Relaxed crystal structures

Bi2MgO5 (Pbca), relaxed in r2SCAN:
{"group": "Pbca", "cell": {"a": 5.506, "b": 16.031, "c": 10.122}, "sites": [["Bi", "8c", 0.1134, 0.2478, 0.137], ["Bi", "8c", 0.1042, 0.0648, 0.8834], ["Mg", "8c", -0.053, 0.5987, 0.1438], ["O", "8c", 0.0262, 0.6797, 0.6889], ["O", "8c", 0.1049, 0.5119, 0.7694], ["O", "8c", 0.1806, 0.6353, 0.0058], ["O", "8c", 0.1871, 0.5512, 0.4811], ["O", "8c", 0.3197, 0.1699, 0.2714]]}

In2SiO5 (C2/c), relaxed in r2SCAN:
{"group": "C2/c", "cell": {"a": 13.799, "b": 6.564, "c": 10.298, "beta": 121.09}, "sites": [["In", "8f", 0.5465, 0.7559, 0.4879], ["In", "8f", 0.1438, 0.3877, 0.8441], ["Si", "8f", 0.3211, 0.5957, 0.1913], ["O", "8f", 0.4209, 0.5334, 0.3617], ["O", "8f", 0.3669, 0.7872, 0.1365], ["O", "8f", 0.207, 0.6584, 0.1912], ["O", "8f", 0.2991, 0.4137, 0.0724], ["O", "8f", 0.0104, 0.4144, 0.8883]]}

In2Si2O7 (Fd-3m), relaxed in r2SCAN:
{"group": "Fd-3m", "origin": 2, "cell": {"a": 9.432}, "sites": [["In", "16d", 0.5, 0.5, 0.5], ["Si", "16c", 0, 0, 0], ["O", "48f", 0.3211, 0.125, 0.125], ["O", "8b", 0.375, 0.375, 0.375]]}

In2TiO5 (Pnma), relaxed in r2SCAN:
{"group": "Pnma", "cell": {"a": 7.277, "b": 3.5, "c": 14.955}, "sites": [["In", "4c", 0.0999, 0.25, 0.0834], ["In", "4c", 0.3275, 0.75, 0.2395], ["Ti", "4c", 0.1087, 0.25, 0.4222], ["O", "4c", 0.241, 0.25, 0.3195], ["O", "4c", 0.3463, 0.25, 0.4957], ["O", "4c", 0.3714, 0.25, 0.1487], ["O", "4c", 0.0609, 0.75, 0.1756], ["O", "4c", 0.0736, 0.75, 0.4545]]}

In2SiO5 (Pnnm), relaxed in r2SCAN:
{"group": "Pnnm", "cell": {"a": 8.48, "b": 8.612, "c": 6.267}, "sites": [["In", "4e", 0, 0, 0.2425], ["In", "4g", 0.3582, 0.1387, 0.5], ["Si", "4g", 0.2435, 0.2574, 0], ["O", "4g", 0.4037, 0.3684, 0.5], ["O", "4g", 0.4112, 0.357, 0], ["O", "4g", 0.1103, 0.3953, 0], ["O", "8h", 0.2243, 0.1494, 0.2143]]}
